Relaxed structures from a DFT study of these cases:
- (1-ethyl-1,4-cyclohexadiene)(ethylbenzene)ruthenium adsorbed on a full inhibitor layer of acetic acid (bound by AcOH + NH2* → C2H3O2* + NH3; 4.3 per nm²) on amorphous Si3N4 with 4.3 NH2 and 4.3 NH per nm²
- the reaction [C2H3O2]* + Ru(PhEt)(Et-chd) → [C2H3O2]Ru(PhEt)* + Et-chd (Ru(PhEt)(Et-chd) = (1-ethyl-1,4-cyclohexadiene)(ethylbenzene)ruthenium) at a full inhibitor layer of acetic acid (bound by AcOH + NH2* → C2H3O2* + NH3; 4.3 per nm²) on amorphous Si3N4 with 4.3 NH2 and 4.3 NH per nm²
- the reaction Ru(PhEt)(Et-chd) → Ru(PhEt)* + Et-chd (Ru(PhEt)(Et-chd) = (1-ethyl-1,4-cyclohexadiene)(ethylbenzene)ruthenium) at a full inhibitor layer of acetic acid (bound by AcOH + NH2* → C2H3O2* + NH3; 4.3 per nm²) on amorphous Si3N4 with 4.3 NH2 and 4.3 NH per nm²
- the reaction N-H* + Ru(PhEt)(Et-chd) → N-Ru(Et-chd)(PhEt·H)* (Ru(PhEt)(Et-chd) = (1-ethyl-1,4-cyclohexadiene)(ethylbenzene)ruthenium) at a full inhibitor layer of acetic acid (bound by AcOH + NH2* → C2H3O2* + NH3; 4.3 per nm²) on amorphous Si3N4 with 4.3 NH2 and 4.3 NH per nm²
- (1-ethyl-1,4-cyclohexadiene)(ethylbenzene)ruthenium adsorbed on a full inhibitor layer of acetic acid (bound by AcOH + NH2* → C2H3O2* + NH3; 4.3 per nm²), less one molecule per cell, on amorphous Si3N4 with 4.3 NH2 and 4.3 NH per nm²
- the reaction Ru(PhEt)(Et-chd) → Ru(PhEt)* + Et-chd (Ru(PhEt)(Et-chd) = (1-ethyl-1,4-cyclohexadiene)(ethylbenzene)ruthenium) at a full inhibitor layer of acetic acid (bound by AcOH + NH2* → C2H3O2* + NH3; 4.3 per nm²), less one molecule per cell, on amorphous Si3N4 with 4.3 NH2 and 4.3 NH per nm²
- the reaction N-H* + Ru(PhEt)(Et-chd) → N-Ru(Et-chd)(PhEt·H)* (Ru(PhEt)(Et-chd) = (1-ethyl-1,4-cyclohexadiene)(ethylbenzene)ruthenium) at a full inhibitor layer of acetic acid (bound by AcOH + NH2* → C2H3O2* + NH3; 4.3 per nm²), less one molecule per cell, on amorphous Si3N4 with 4.3 NH2 and 4.3 NH per nm²

They can include metastable forms and reference structures, such as a clean host or a free molecule. Learned potentials proposed many of the starting structures, and made any amorphous part.

A slab (C18H43N41O10RuSi31), relaxed in r2SCAN+rVV10 with the first 39 atoms held:
144
Lattice="10.7284 0 0 0.5929 10.8538 0 0 0 30" pbc="T T F"
H 2.188 4.547 6
H 5.754 2.33 6.18
H 10.494 4.261 6.169
H 3.997 7.335 6.398
H 6.981 8.052 6.417
H 3.483 2.948 6.589
H 6.258 10.457 6.727
H 5.228 4.859 6.786
Si 1.007 4.577 6.898
H 1.956 8.568 7.009
H 10.335 1.802 7.178
N 3.734 6.919 7.282
Si 5.192 1.868 7.478
N 3.711 2.662 7.536
N 8.811 6.255 7.483
H 2.967 10.382 7.474
N 5.474 0.144 7.553
H 8.732 0.884 7.606
H 11.187 8.916 7.608
N 0.959 6.191 7.706
Si 7.428 7.49 7.714
N 8.138 0.096 7.828
Si 4.791 5.75 7.882
Si 2.231 7.385 7.867
N 10.335 8.554 8.019
N 1.193 3.546 8.275
Si 10.277 6.88 8.401
N 3.258 10.443 8.433
Si 10.619 2.415 8.501
N 6.178 6.616 8.522
Si 6.697 0.455 8.707
N 6.376 2.136 8.839
Si 2.889 3.427 8.774
Si 9.291 9.658 8.783
Si 8.696 4.95 8.914
N 7.897 8.588 8.904
N 9.094 3.269 8.985
N 3.942 4.813 9.137
N 2.371 7.853 9.543
Si 2.256 0.791 9.621
N 0.534 1.144 9.579
Si 3.483 9.258 9.633
Si 7.49 3.036 9.843
N 9.795 5.969 9.788
N 7.271 4.745 9.882
N 3.074 2.263 9.995
N 4.976 8.629 10.005
Si 6.63 8.923 10.025
Si 6.416 6.198 10.212
N 7.106 10.529 10.341
N 9.647 10.508 10.314
Si 3.936 5.079 10.831
N 3.404 10.549 10.813
Si 10.506 0.278 10.913
Si 1.98 7.057 11.095
N 7.01 7.6 11.097
N 5.01 6.28 11.236
N 2.305 5.33 11.266
Si 10.045 5.75 11.447
N 7.773 2.499 11.479
Si 8.424 10.291 11.508
Si 3.666 2.447 11.611
N 4.661 3.787 11.636
Si 4.734 7.937 11.634
N 0.399 7.055 11.743
N 0.941 9.711 11.675
N 10.533 4.109 11.782
N 3.045 7.992 12.127
N 4.75 1.249 12.151
N 10.456 1.377 12.295
Si 9.424 2.789 12.263
Si 1.448 4.231 12.327
N 8.973 8.814 12.333
Si 4.377 10.707 12.263
Si 10.643 8.553 12.435
Si 6.447 1.702 12.517
N 8.732 6.005 12.508
Si 7.936 7.478 12.504
N 2.216 2.69 12.569
H 4.912 4.093 12.574
N 5.227 9.274 12.629
Si 2.169 9.353 12.826
N 7.311 0.286 12.866
Si 1.269 1.385 13.212
H 8.572 5.364 13.278
N 2.929 10.835 13.307
H 5.912 9.296 13.369
H 7.763 0.144 13.768
O 6.239 2.698 13.846
O 9.114 3.316 13.8
O 1.342 4.969 13.846
O 6.997 7.601 13.878
N 0.938 8.657 13.91
O 3.561 5.174 14.126
H 1.156 7.751 14.319
C 2.432 5.353 14.534
O 0.822 1.666 14.777
C 6.673 6.694 14.835
O 7.17 5.598 14.888
O 5.329 1.006 15.024
C 5.657 2.168 14.962
C 8.95 2.775 15.029
O 8.447 1.696 15.197
H 4.88 7.762 15.259
H 7.902 9.123 15.541
Ru 10.629 9.616 15.561
H 4.847 3.985 15.668
H 9.417 7.063 15.725
H 2.944 0.15 15.848
C 1.691 1.831 15.84
C 2.111 6.026 15.829
C 5.671 7.239 15.797
H 10.493 3.917 15.91
H 1.072 6.343 15.89
C 5.472 3.172 16.045
H 2.769 6.88 15.982
C 9.443 3.685 16.097
H 8.883 4.619 16.053
O 1.999 2.937 16.193
C 8.763 9.096 16.198
H 6.434 3.611 16.307
C 9.64 7.936 16.345
H 5.262 6.432 16.399
H 6.17 7.966 16.443
C 2.144 0.562 16.469
H 1.918 10.677 16.504
H 2.296 5.306 16.629
H 8.061 0.327 16.852
H 5.006 2.699 16.904
C 9.165 10.235 16.938
H 9.325 3.22 17.073
H 2.529 0.76 17.467
H 10.601 5.571 17.606
C 10.405 10.079 17.643
C 10.245 7.686 17.669
H 8.114 5.964 17.838
H 10.245 0.123 18.078
C 10.212 6.327 18.296
C 10.678 8.798 18.3
C 8.786 5.938 18.701
H 8.752 4.931 19.122
H 10.861 6.315 19.176
H 11.135 8.762 19.285
H 8.397 6.636 19.443

A slab (C26H55N41O10RuSi31), relaxed in r2SCAN+rVV10 with the first 39 atoms held:
164
Lattice="10.7284 0 0 0.5929 10.8538 0 0 0 30" pbc="T T F"
H 2.188 4.547 6
H 5.754 2.33 6.18
H 10.494 4.261 6.169
H 3.997 7.335 6.398
H 6.981 8.052 6.417
H 3.483 2.948 6.589
H 6.258 10.457 6.727
H 5.228 4.859 6.786
Si 1.007 4.577 6.898
H 1.956 8.568 7.009
H 10.335 1.802 7.178
N 3.734 6.919 7.282
Si 5.192 1.868 7.478
N 3.711 2.662 7.536
N 8.811 6.255 7.483
H 2.967 10.382 7.474
N 5.474 0.144 7.553
H 8.732 0.884 7.606
H 11.187 8.916 7.608
N 0.959 6.191 7.706
Si 7.428 7.49 7.714
N 8.138 0.096 7.828
Si 4.791 5.75 7.882
Si 2.231 7.385 7.867
N 10.335 8.554 8.019
N 1.193 3.546 8.275
Si 10.277 6.88 8.401
N 3.258 10.443 8.433
Si 10.619 2.415 8.501
N 6.178 6.616 8.522
Si 6.697 0.455 8.707
N 6.376 2.136 8.839
Si 2.889 3.427 8.774
Si 9.291 9.658 8.783
Si 8.696 4.95 8.914
N 7.897 8.588 8.904
N 9.094 3.269 8.985
N 3.942 4.813 9.137
N 2.371 7.853 9.543
Si 2.262 0.795 9.612
N 0.541 1.145 9.576
Si 3.47 9.265 9.644
Si 7.482 3.04 9.837
N 9.8 5.966 9.797
N 7.27 4.749 9.886
N 3.105 2.253 9.97
N 4.966 8.635 10.012
Si 6.62 8.923 10.02
Si 6.411 6.206 10.214
N 7.111 10.527 10.339
N 9.66 10.498 10.303
Si 3.931 5.095 10.829
N 3.403 10.571 10.817
Si 10.539 0.226 10.9
Si 1.96 7.088 11.116
N 7.021 7.605 11.089
N 2.292 5.345 11.246
N 5.004 6.297 11.242
N 7.755 2.491 11.474
Si 10.03 5.754 11.467
Si 8.444 10.261 11.487
Si 3.687 2.45 11.575
N 4.678 3.794 11.621
Si 4.699 7.954 11.648
N 0.973 9.651 11.623
N 10.503 4.1 11.821
N 0.389 7.041 11.798
N 4.741 1.255 12.183
Si 9.421 2.737 12.236
N 3.028 8.012 12.159
N 10.472 1.342 12.277
Si 1.443 4.235 12.286
Si 4.345 10.71 12.279
N 8.984 8.807 12.35
Si 6.448 1.668 12.507
N 2.216 2.697 12.481
N 8.702 5.997 12.521
Si 7.933 7.484 12.499
Si 10.663 8.559 12.51
H 4.905 4.109 12.564
N 5.203 9.285 12.648
N 7.325 0.263 12.831
Si 2.106 9.361 12.922
Si 1.281 1.418 13.175
H 8.477 5.31 13.23
N 2.316 0.009 13.337
H 5.982 9.363 13.283
H 7.744 0.123 13.741
O 9.015 3.141 13.789
O 1.401 4.904 13.849
O 7.018 7.675 13.88
O 6.306 2.513 13.972
O 3.62 5.249 13.956
N 0.836 8.837 13.978
H 3.398 2.871 14.547
C 2.519 5.329 14.46
O 0.846 1.961 14.695
C 6.41 6.822 14.733
O 6.696 5.651 14.799
H 4.444 7.503 14.939
H 9.154 8.634 14.938
O 5.602 0.651 15.039
C 8.919 2.536 14.984
O 8.758 1.346 15.132
C 5.936 1.815 15.074
H 8.871 6.309 15.375
C 3.069 2.497 15.514
C 5.358 7.511 15.539
H 3.405 1.462 15.574
H 10.561 6.549 15.623
H 1.848 6.916 15.628
C 1.594 2.551 15.656
H 5.63 8.546 15.739
C 2.255 5.914 15.8
H 9.897 4.143 15.881
Ru 11.125 9.403 15.936
H 8.146 4.229 15.965
C 9.591 6.809 16.043
C 9.347 8.298 15.967
C 9 3.558 16.056
H 5.888 3.672 16.171
C 6.007 2.603 16.344
H 3.503 3.085 16.314
H 1.519 5.327 16.343
H 3.178 5.985 16.369
H 5.187 6.964 16.462
H 2.365 0.09 16.589
O 1.054 3.051 16.612
H 2.895 8.468 16.568
H 7.83 9.726 16.617
H 6.987 2.423 16.783
C 8.283 8.766 16.84
H 0.081 1.138 16.854
H 5.274 2.216 17.045
H 9.045 3.108 17.043
C 2.106 9.033 17.053
C 0.29 0.151 17.236
C 2.31 10.501 17.344
C 9.389 6.248 17.413
H 8.402 0.809 17.472
H 9.912 5.339 17.691
H 0.958 7.315 17.713
C 1.035 8.396 17.724
C 7.858 8.039 17.898
C 10.613 10.373 17.981
C 8.507 6.795 18.268
H 2.767 10.701 18.329
C 8.803 0.321 18.363
H 7.066 8.421 18.538
H 6.745 4.722 18.729
C 11.031 9.169 18.786
H 8.616 10.524 18.76
H 9.924 2.063 19.035
H 10.159 8.612 19.13
H 5.989 6.225 19.261
C 9.163 1.377 19.415
C 6.762 5.492 19.505
C 8.144 6.147 19.573
H 8.283 1.962 19.699
H 0.916 9.406 19.673
H 8.895 5.393 19.823
H 9.559 0.913 20.321
H 8.154 6.89 20.379
H 6.495 5.029 20.456

A slab (C26H55N41O10RuSi31), relaxed in r2SCAN+rVV10 with the first 39 atoms held:
164
Lattice="10.7284 0 0 0.5929 10.8538 0 0 0 30" pbc="T T F"
H 2.188 4.547 6
H 5.754 2.33 6.18
H 10.494 4.261 6.169
H 3.997 7.335 6.398
H 6.981 8.052 6.417
H 3.483 2.948 6.589
H 6.258 10.457 6.727
H 5.228 4.859 6.786
Si 1.007 4.577 6.898
H 1.956 8.568 7.009
H 10.335 1.802 7.178
N 3.734 6.919 7.282
Si 5.192 1.868 7.478
N 3.711 2.662 7.536
N 8.811 6.255 7.483
H 2.967 10.382 7.474
N 5.474 0.144 7.553
H 8.732 0.884 7.606
H 11.187 8.916 7.608
N 0.959 6.191 7.706
Si 7.428 7.49 7.714
N 8.138 0.096 7.828
Si 4.791 5.75 7.882
Si 2.231 7.385 7.867
N 10.335 8.554 8.019
N 1.193 3.546 8.275
Si 10.277 6.88 8.401
N 3.258 10.443 8.433
Si 10.619 2.415 8.501
N 6.178 6.616 8.522
Si 6.697 0.455 8.707
N 6.376 2.136 8.839
Si 2.889 3.427 8.774
Si 9.291 9.658 8.783
Si 8.696 4.95 8.914
N 7.897 8.588 8.904
N 9.094 3.269 8.985
N 3.942 4.813 9.137
N 2.371 7.853 9.543
Si 2.264 0.796 9.612
N 0.542 1.145 9.575
Si 3.471 9.264 9.642
Si 7.482 3.04 9.836
N 9.799 5.967 9.796
N 7.27 4.748 9.886
N 3.104 2.255 9.974
N 4.967 8.634 10.012
Si 6.62 8.923 10.02
Si 6.412 6.206 10.214
N 7.11 10.527 10.34
N 9.658 10.499 10.302
Si 3.933 5.093 10.829
N 3.406 10.57 10.815
Si 10.539 0.225 10.897
Si 1.961 7.087 11.116
N 7.022 7.604 11.087
N 5.005 6.296 11.243
N 2.296 5.345 11.251
N 7.757 2.49 11.472
Si 10.032 5.754 11.465
Si 8.443 10.265 11.487
Si 3.688 2.451 11.583
N 4.68 3.793 11.623
Si 4.699 7.953 11.647
N 0.972 9.65 11.619
N 10.507 4.098 11.81
N 0.389 7.042 11.797
N 4.742 1.256 12.193
Si 9.422 2.74 12.231
N 3.028 8.01 12.161
N 10.47 1.342 12.273
Si 1.443 4.233 12.288
N 8.982 8.809 12.35
Si 4.347 10.709 12.275
Si 6.45 1.674 12.513
N 2.22 2.699 12.492
N 8.706 5.997 12.52
Si 7.933 7.484 12.497
Si 10.662 8.56 12.508
H 4.907 4.108 12.566
N 5.205 9.285 12.646
N 7.33 0.269 12.834
Si 2.103 9.36 12.92
Si 1.278 1.417 13.169
H 8.475 5.308 13.225
N 2.313 0.006 13.33
H 5.98 9.357 13.286
H 7.727 0.11 13.749
O 9.022 3.16 13.78
O 1.38 4.909 13.846
O 7.015 7.673 13.876
O 6.315 2.535 13.966
O 3.604 5.188 13.997
N 0.832 8.844 13.978
C 2.494 5.31 14.476
O 0.839 1.969 14.684
C 6.403 6.81 14.717
H 3.517 2.991 14.81
O 6.699 5.642 14.78
H 4.426 7.464 14.909
H 9.172 8.67 14.897
C 8.954 2.571 14.983
O 5.682 0.682 15.089
O 8.777 1.385 15.146
C 5.982 1.855 15.092
H 3.33 1.283 15.161
H 8.855 6.366 15.359
C 3.095 2.28 15.523
C 5.336 7.483 15.515
C 1.633 2.495 15.646
H 1.832 6.931 15.598
H 10.523 6.584 15.723
H 5.594 8.52 15.722
C 2.217 5.926 15.799
H 9.975 4.177 15.851
C 9.329 8.363 15.94
Ru 11.127 9.44 15.932
C 9.073 3.603 16.044
H 8.223 4.281 15.962
H 5.842 3.735 16.14
C 9.531 6.871 16.067
C 6.047 2.683 16.337
H 1.46 5.359 16.335
H 3.128 5.986 16.387
H 5.164 6.93 16.435
H 3.527 2.457 16.5
H 7.853 9.868 16.51
H 2.399 0.085 16.648
O 1.139 3.077 16.58
H 2.876 8.461 16.584
H 7.054 2.593 16.738
C 8.258 8.895 16.768
H 0.12 1.165 16.877
H 9.129 3.158 17.034
H 5.38 2.263 17.082
C 2.09 9.034 17.065
C 0.308 0.171 17.251
C 9.229 6.34 17.43
C 2.316 10.495 17.379
H 8.431 0.89 17.479
H 9.692 5.41 17.743
H 0.906 7.329 17.695
C 0.999 8.409 17.715
C 7.765 8.209 17.823
C 10.61 10.406 17.978
C 8.336 6.942 18.236
C 8.816 0.377 18.364
H 6.969 8.64 18.425
H 2.754 10.67 18.378
H 6.436 4.98 18.645
H 8.61 10.593 18.744
C 10.994 9.185 18.774
H 9.971 2.082 19.074
H 5.749 6.533 19.124
H 10.107 8.642 19.101
C 9.194 1.405 19.437
C 6.465 5.759 19.411
C 7.88 6.333 19.531
H 8.326 2.003 19.728
H 0.871 9.404 19.672
H 8.574 5.541 19.824
H 9.576 0.916 20.336
H 7.898 7.087 20.326
H 6.13 5.328 20.355

A slab (C10H33N41O10Si31), relaxed in r2SCAN+rVV10 with the first 39 atoms held:
125
Lattice="10.7284 0 0 0.5929 10.8538 0 0 0 25" pbc="T T F"
H 2.188 4.547 6
H 5.754 2.33 6.18
H 10.494 4.261 6.169
H 3.997 7.335 6.398
H 6.981 8.052 6.418
H 3.483 2.948 6.589
H 6.258 10.457 6.727
H 5.228 4.859 6.786
Si 1.007 4.577 6.898
H 1.956 8.568 7.009
H 10.335 1.802 7.179
N 3.734 6.919 7.282
Si 5.192 1.868 7.478
N 3.711 2.662 7.536
N 8.811 6.255 7.483
H 2.967 10.382 7.474
N 5.474 0.144 7.553
H 8.732 0.884 7.606
H 11.187 8.916 7.608
N 0.959 6.191 7.706
Si 7.428 7.49 7.714
N 8.138 0.096 7.828
Si 4.791 5.75 7.882
Si 2.231 7.385 7.867
N 10.335 8.554 8.019
N 1.193 3.546 8.275
Si 10.277 6.88 8.401
N 3.258 10.443 8.433
Si 10.619 2.415 8.501
N 6.178 6.616 8.522
Si 6.697 0.455 8.707
N 6.376 2.136 8.839
Si 2.889 3.427 8.774
Si 9.291 9.658 8.783
Si 8.696 4.95 8.914
N 7.897 8.588 8.904
N 9.094 3.269 8.985
N 3.942 4.813 9.137
N 2.371 7.853 9.543
Si 2.26 0.793 9.617
N 0.536 1.142 9.573
Si 3.485 9.26 9.636
Si 7.493 3.038 9.837
N 9.796 5.962 9.79
N 7.269 4.743 9.878
N 3.081 2.263 9.989
N 4.979 8.631 10.017
Si 6.635 8.918 10.034
Si 6.419 6.199 10.212
N 7.105 10.529 10.344
N 9.642 10.505 10.317
Si 3.931 5.092 10.829
N 3.416 10.559 10.81
Si 10.514 0.26 10.902
Si 1.966 7.068 11.103
N 7.049 7.585 11.081
N 5.01 6.291 11.236
N 2.298 5.336 11.271
N 7.774 2.503 11.474
Si 10.03 5.748 11.45
Si 8.42 10.296 11.517
Si 3.668 2.456 11.602
N 4.658 3.8 11.635
Si 4.704 7.941 11.639
N 0.96 9.686 11.627
N 11.112 7.049 11.75
N 10.509 4.105 11.819
N 3.034 7.996 12.14
N 4.75 1.265 12.161
N 10.465 1.361 12.282
Si 9.418 2.762 12.276
Si 1.439 4.23 12.321
Si 4.383 10.712 12.258
Si 10.649 8.561 12.441
N 8.972 8.834 12.374
Si 6.445 1.722 12.5
N 2.217 2.699 12.545
N 8.705 5.99 12.51
Si 7.938 7.486 12.505
H 4.902 4.106 12.574
N 5.258 9.283 12.6
Si 2.145 9.363 12.848
N 7.305 0.311 12.863
Si 1.282 1.391 13.19
N 2.94 10.842 13.311
H 8.754 5.478 13.384
H 5.754 9.223 13.476
H 7.723 0.192 13.778
O 6.283 2.735 13.828
O 9.08 3.173 13.853
O 1.316 4.938 13.858
O 6.946 7.554 13.857
N 0.878 8.788 13.882
O 3.518 5.246 14.166
C 2.374 5.345 14.564
H 0.974 8.095 14.61
O 0.817 1.735 14.732
C 5.711 2.26 14.973
O 5.353 1.115 15.094
C 9.012 2.568 15.062
C 7.073 6.949 15.057
O 8.607 1.446 15.227
O 8.06 6.331 15.38
H 5.025 6.596 15.396
H 4.793 4.013 15.681
C 1.62 1.802 15.833
H 10.464 3.849 15.92
C 2.008 5.934 15.893
C 5.846 7.126 15.889
H 5.577 8.182 15.941
C 5.579 3.327 16.007
H 0.947 6.169 15.958
O 2.295 2.771 16.061
H 6.503 3.901 16.083
H 2.616 6.819 16.084
H 2.46 10.591 16.123
C 9.463 3.484 16.153
H 8.817 4.363 16.192
C 1.498 0.592 16.694
H 2.247 5.189 16.655
H 0.444 0.401 16.902
H 6.007 6.723 16.886
H 5.305 2.887 16.96
H 9.453 2.961 17.106
H 2.07 0.716 17.609

A slab (C18H43N41O10RuSi31), relaxed in r2SCAN+rVV10 with the first 39 atoms held:
144
Lattice="10.7284 0 0 0.5929 10.8538 0 0 0 30" pbc="T T F"
H 2.188 4.547 6
H 5.754 2.33 6.18
H 10.494 4.261 6.169
H 3.997 7.335 6.398
H 6.981 8.052 6.417
H 3.483 2.948 6.589
H 6.258 10.457 6.727
H 5.228 4.859 6.786
Si 1.007 4.577 6.898
H 1.956 8.568 7.009
H 10.335 1.802 7.178
N 3.734 6.919 7.282
Si 5.192 1.868 7.478
N 3.711 2.662 7.536
N 8.811 6.255 7.483
H 2.967 10.382 7.474
N 5.474 0.144 7.553
H 8.732 0.884 7.606
H 11.187 8.916 7.608
N 0.959 6.191 7.706
Si 7.428 7.49 7.714
N 8.138 0.096 7.828
Si 4.791 5.75 7.882
Si 2.231 7.385 7.867
N 10.335 8.554 8.019
N 1.193 3.546 8.275
Si 10.277 6.88 8.401
N 3.258 10.443 8.433
Si 10.619 2.415 8.501
N 6.178 6.616 8.522
Si 6.697 0.455 8.707
N 6.376 2.136 8.839
Si 2.889 3.427 8.774
Si 9.291 9.658 8.783
Si 8.696 4.95 8.914
N 7.897 8.588 8.904
N 9.094 3.269 8.985
N 3.942 4.813 9.137
N 2.371 7.853 9.543
Si 2.259 0.794 9.617
N 0.535 1.14 9.574
Si 3.486 9.26 9.635
Si 7.496 3.037 9.83
N 9.797 5.962 9.789
N 7.268 4.742 9.877
N 3.079 2.265 9.993
N 4.98 8.631 10.023
Si 6.637 8.916 10.038
Si 6.42 6.198 10.212
N 7.105 10.529 10.349
N 9.641 10.503 10.321
Si 3.931 5.093 10.828
N 3.422 10.56 10.805
Si 10.516 0.255 10.905
Si 1.962 7.068 11.105
N 7.06 7.578 11.075
N 5.011 6.291 11.237
N 2.298 5.336 11.274
Si 10.026 5.748 11.449
N 7.78 2.493 11.461
Si 8.421 10.293 11.524
Si 3.664 2.456 11.609
N 4.656 3.798 11.633
Si 4.695 7.939 11.642
N 0.958 9.678 11.629
N 10.509 4.104 11.811
N 11.109 7.045 11.755
N 3.03 7.99 12.145
N 4.747 1.266 12.174
N 10.471 1.36 12.284
Si 9.423 2.759 12.269
Si 1.436 4.229 12.317
Si 4.38 10.706 12.257
Si 10.645 8.557 12.448
N 8.968 8.833 12.381
Si 6.447 1.718 12.476
N 8.7 5.986 12.508
Si 7.933 7.484 12.506
N 2.213 2.699 12.554
H 4.909 4.11 12.567
N 5.266 9.28 12.596
N 7.305 0.316 12.87
Si 2.141 9.357 12.855
Si 1.29 1.382 13.198
N 2.937 10.833 13.298
H 8.763 5.474 13.38
H 5.651 9.188 13.525
H 7.717 0.195 13.787
O 6.318 2.78 13.774
O 9.095 3.189 13.844
O 6.923 7.536 13.842
O 1.314 4.905 13.873
N 0.871 8.791 13.887
O 3.519 5.195 14.19
C 2.379 5.252 14.603
H 0.958 8.121 14.637
O 0.794 1.679 14.759
C 5.779 2.434 14.95
O 5.354 1.301 15.147
C 8.983 2.626 15.068
C 7.153 7.062 15.084
O 8.545 1.519 15.258
O 8.214 6.584 15.412
H 5.115 6.672 15.48
C 1.535 1.347 15.841
O 2.749 1.522 15.831
H 4.834 4.095 15.823
H 6.592 4.219 15.785
C 5.946 7.207 15.948
C 5.762 3.531 15.951
H 10.502 3.76 15.988
H 8.932 4.527 16.048
C 2.02 5.68 15.995
H 5.659 8.264 16.007
C 9.439 3.565 16.139
H 0.992 6.032 16.062
H 2.72 6.437 16.346
H 2.124 4.807 16.648
H 10.442 0.699 16.755
C 0.786 0.672 16.929
Ru 4.331 0.683 16.937
H 6.142 6.817 16.943
H 1.73 10.486 16.946
H 5.773 3.097 16.953
H 9.268 3.133 17.121
H 7.437 10.273 17.652
H 1.048 1.099 17.896
H 5.326 8.979 18.099
C 6.589 10.788 18.097
H 8.219 1.428 18.151
C 5.381 10.041 18.305
C 4.242 10.769 18.748
C 6.274 1.131 18.892
C 3.884 1.334 18.881
H 3.285 10.296 18.933
C 7.707 1.504 19.121
H 3.02 1.967 19.078
H 7.504 3.664 19.117
C 5.192 1.836 19.31
H 8.174 0.731 19.745
C 7.944 2.876 19.734
H 9.011 3.081 19.832
H 5.272 2.744 19.898
H 7.501 2.95 20.728

A slab (C24H54N42O8RuSi31), relaxed in r2SCAN+rVV10 with the first 39 atoms held:
160
Lattice="10.7284 0 0 0.5929 10.8538 0 0 0 30" pbc="T T F"
H 2.188 4.547 6
H 5.754 2.33 6.18
H 10.494 4.261 6.169
H 3.997 7.335 6.398
H 6.981 8.052 6.417
H 3.483 2.948 6.589
H 6.258 10.457 6.727
H 5.228 4.859 6.786
Si 1.007 4.577 6.898
H 1.956 8.568 7.009
H 10.335 1.802 7.178
N 3.734 6.919 7.282
Si 5.192 1.868 7.478
N 3.711 2.662 7.536
N 8.811 6.255 7.483
H 2.967 10.382 7.474
N 5.474 0.144 7.553
H 8.732 0.884 7.606
H 11.187 8.916 7.608
N 0.959 6.191 7.706
Si 7.428 7.49 7.714
N 8.138 0.096 7.828
Si 4.791 5.75 7.882
Si 2.231 7.385 7.867
N 10.335 8.554 8.019
N 1.193 3.546 8.275
Si 10.277 6.88 8.401
N 3.258 10.443 8.433
Si 10.619 2.415 8.501
N 6.178 6.616 8.522
Si 6.697 0.455 8.707
N 6.376 2.136 8.839
Si 2.889 3.427 8.774
Si 9.291 9.658 8.783
Si 8.696 4.95 8.914
N 7.897 8.588 8.904
N 9.094 3.269 8.985
N 3.942 4.813 9.137
N 2.371 7.853 9.543
Si 2.257 0.795 9.614
N 0.536 1.137 9.563
Si 3.481 9.262 9.636
Si 7.495 3.032 9.833
N 9.801 5.959 9.786
N 7.271 4.74 9.884
N 3.079 2.263 9.992
N 4.977 8.641 10.029
Si 6.637 8.918 10.036
Si 6.423 6.199 10.214
N 7.104 10.53 10.345
N 9.642 10.506 10.32
Si 3.935 5.093 10.827
N 3.407 10.562 10.813
Si 10.518 0.261 10.899
Si 1.96 7.075 11.106
N 7.046 7.587 11.08
N 5.011 6.291 11.239
N 2.306 5.345 11.279
N 7.769 2.458 11.451
Si 10.028 5.749 11.451
Si 8.423 10.32 11.519
Si 3.666 2.453 11.607
N 4.66 3.794 11.628
Si 4.701 7.941 11.641
N 0.953 9.68 11.625
N 11.103 7.057 11.745
N 10.525 4.11 11.812
N 4.738 1.262 12.193
N 3.03 7.994 12.153
N 10.476 1.359 12.266
Si 9.414 2.778 12.31
Si 1.443 4.232 12.309
Si 4.366 10.709 12.262
Si 10.628 8.564 12.439
N 8.944 8.846 12.39
Si 6.445 1.73 12.481
N 8.712 6 12.506
Si 7.924 7.478 12.511
N 2.22 2.699 12.555
H 4.911 4.099 12.565
N 5.264 9.286 12.608
N 7.383 0.381 12.889
Si 2.128 9.359 12.855
Si 1.266 1.393 13.189
H 8.617 5.331 13.271
N 2.923 10.839 13.321
H 5.6 9.165 13.554
O 6.287 2.789 13.782
H 7.862 10.726 13.756
N 9.02 3.288 13.895
O 1.33 4.925 13.863
O 6.916 7.517 13.851
N 0.852 8.794 13.883
O 3.539 5.065 14.22
H 9.824 3.59 14.434
H 8.476 2.669 14.478
C 2.396 5.252 14.597
H 0.931 8.112 14.622
O 0.741 1.828 14.703
C 5.951 2.305 15
H 3.344 2.627 15.041
C 7.044 6.9 15.057
H 9.574 0.035 15.238
O 5.658 1.145 15.176
H 5.016 6.374 15.324
O 8.058 6.363 15.417
H 8.408 9.136 15.351
H 3.045 1.032 15.685
C 2.844 2.088 15.85
C 1.387 2.377 15.76
H 5.228 4.11 15.817
C 5.768 6.986 15.831
H 5.395 8.012 15.835
C 2.054 5.861 15.92
C 8.838 0.072 16.032
H 6.957 3.879 16.028
H 2.452 6.878 15.952
C 5.993 3.365 16.05
H 0.983 5.867 16.105
C 8.42 9.927 16.091
H 1.751 10.186 16.364
O 0.769 3.06 16.538
H 2.549 5.297 16.712
H 11.165 8.081 16.685
H 3.236 2.415 16.809
H 5.917 6.633 16.849
H 9.632 1.901 16.885
C 8.873 1.134 16.98
H 5.813 2.924 17.027
H 4.175 10.16 17.045
C 7.518 9.932 17.165
H 6.767 9.158 17.265
H 3.434 8.579 17.352
C 2.019 10.225 17.426
C 3.418 9.636 17.635
H 1.431 0.428 17.718
C 11.025 8.367 17.721
Ru 9.602 9.95 18.012
C 7.989 1.138 18.076
C 7.046 0.069 18.179
H 9.739 6.703 18.171
C 0.984 9.495 18.236
H 9.83 3.299 18.571
C 10.391 7.401 18.7
H 3.716 9.695 18.684
H 7.361 3.021 18.845
H 6.389 0.029 19.04
C 8.031 2.203 19.139
H 0.377 6.809 19.298
C 9.417 2.766 19.427
C 9.567 8.399 19.491
H 10.106 1.956 19.679
C 1.007 9.612 19.75
H 8.594 8.114 19.878
C 10.249 9.527 20.02
H 1.396 10.592 20.04
H 7.603 1.781 20.053
H 9.378 3.463 20.265
H 1.617 8.848 20.264
H 9.808 10.109 20.823
